Relaxed surfaces of Ti9Sn4O26 (P42/mnm)

Miller indices refer to the conventional cell with roughly a = 4.7 Å, c = 39.5 Å. A slab's termination, or an adsorbate's site, needn't be the most stable one. Unless it was free, the lattice is the bulk crystal's, which may come from another functional.

A (001) slab (52 O, 8 Sn and 18 Ti atoms), relaxed in r2SCAN with the first 60 atoms held:
78
Lattice="4.6457 0 0 0 4.6457 0 0 0 52.7273" pbc="T T F"
Ti 0 0 11.753
O 1.418 1.418 11.755
O 3.227 3.227 11.755
O 3.741 0.905 13.219
Ti 2.323 2.323 13.223
O 0.905 3.741 13.219
Ti 0 0 14.683
O 1.42 1.42 14.693
O 3.226 3.226 14.693
O 3.72 0.926 16.126
O 0.926 3.72 16.126
Ti 2.323 2.323 16.152
Sn 0 0 17.728
O 1.436 1.436 17.688
O 3.21 3.21 17.688
Sn 2.323 2.323 19.331
O 3.746 0.9 19.35
O 0.9 3.746 19.35
Sn 0 0 20.986
O 1.423 1.423 20.966
O 3.223 3.223 20.966
O 3.759 0.887 22.628
Sn 2.323 2.323 22.588
O 0.887 3.759 22.628
Ti 0 0 24.165
O 1.397 1.397 24.191
O 3.249 3.249 24.191
O 3.742 0.903 25.623
Ti 2.323 2.323 25.634
O 0.903 3.742 25.623
Ti 0 0 27.093
O 1.418 1.418 27.098
O 3.228 3.228 27.098
O 3.741 0.905 28.562
Ti 2.323 2.323 28.564
O 0.905 3.741 28.562
Ti 0 0 30.03
O 1.418 1.418 30.03
O 3.228 3.228 30.03
O 3.741 0.905 31.499
Ti 2.323 2.323 31.496
O 0.905 3.741 31.499
Ti 0 0 32.967
O 1.418 1.418 32.962
O 3.228 3.228 32.962
O 3.742 0.903 34.437
Ti 2.323 2.323 34.426
O 0.903 3.742 34.437
Ti 0 0 35.895
O 1.397 1.397 35.869
O 3.249 3.249 35.869
O 3.759 0.887 37.432
O 0.887 3.759 37.432
Sn 2.323 2.323 37.472
Sn 0 0 39.074
O 1.423 1.423 39.094
O 3.223 3.223 39.094
O 3.746 0.9 40.71
Sn 2.323 2.323 40.729
O 0.9 3.746 40.71
O 3.652 0.994 7.345
O 0.994 3.652 7.345
Ti 2.323 2.323 7.619
Ti 0 0 8.564
O 1.404 1.404 8.837
O 3.242 3.242 8.837
O 3.732 0.914 10.305
O 0.914 3.732 10.305
Ti 2.323 2.323 10.406
Sn 0 0 42.266
O 1.432 1.432 42.401
O 3.214 3.214 42.401
O 3.71 0.935 43.918
O 0.935 3.71 43.918
Ti 2.323 2.323 44.156
Ti 0 0 45.128
O 1.325 1.325 45.384
O 3.321 3.321 45.384

A (001) slab (52 O, 8 Sn and 18 Ti atoms), relaxed in r2SCAN:
78
Lattice="4.6457 0 0 0 4.6457 0 0 0 52.5707" pbc="T T F"
O 3.672 0.974 7.225
O 0.974 3.672 7.225
Sn 2.323 2.323 7.571
Sn 0 0 8.797
O 1.401 1.401 9.078
O 3.245 3.245 9.078
O 3.727 0.919 10.527
O 0.919 3.727 10.527
Ti 2.323 2.323 10.642
Ti 0 0 11.915
O 1.418 1.418 12.012
O 3.228 3.228 12.012
O 3.74 0.906 13.47
Ti 2.323 2.323 13.544
O 0.906 3.74 13.47
Ti 0 0 14.882
O 1.417 1.417 14.944
O 3.228 3.228 14.944
O 3.739 0.906 16.412
O 0.906 3.739 16.412
Ti 2.323 2.323 16.462
Ti 0 0 17.838
O 1.418 1.418 17.882
O 3.227 3.227 17.882
O 3.74 0.906 19.347
O 0.906 3.74 19.347
Ti 2.323 2.323 19.383
Ti 0 0 20.785
O 1.42 1.42 20.821
O 3.225 3.225 20.821
O 3.718 0.928 22.253
Ti 2.323 2.323 22.298
O 0.928 3.718 22.253
Sn 0 0 23.846
O 1.436 1.436 23.819
O 3.209 3.209 23.819
O 3.746 0.899 25.474
Sn 2.323 2.323 25.465
O 0.899 3.746 25.474
Sn 0 0 27.106
O 1.423 1.423 27.097
O 3.222 3.222 27.097
Sn 2.323 2.323 28.724
O 3.759 0.886 28.751
O 0.886 3.759 28.751
Ti 0 0 30.273
O 1.395 1.395 30.318
O 3.251 3.251 30.318
O 3.743 0.903 31.749
O 0.903 3.743 31.749
Ti 2.323 2.323 31.785
Ti 0 0 33.187
O 1.417 1.417 33.224
O 3.229 3.229 33.224
O 3.741 0.904 34.689
Ti 2.323 2.323 34.733
O 0.904 3.741 34.689
Ti 0 0 36.109
O 1.416 1.416 36.159
O 3.229 3.229 36.159
O 3.74 0.906 37.626
O 0.906 3.74 37.626
Ti 2.323 2.323 37.689
Ti 0 0 39.026
O 1.417 1.417 39.101
O 3.229 3.229 39.101
O 3.741 0.905 40.558
O 0.905 3.741 40.558
Ti 2.323 2.323 40.656
Ti 0 0 41.928
O 1.404 1.404 42.043
O 3.242 3.242 42.043
O 3.724 0.922 43.493
O 0.922 3.724 43.493
Sn 2.323 2.323 43.773
Sn 0 0 45
O 1.349 1.349 45.346
O 3.297 3.297 45.346
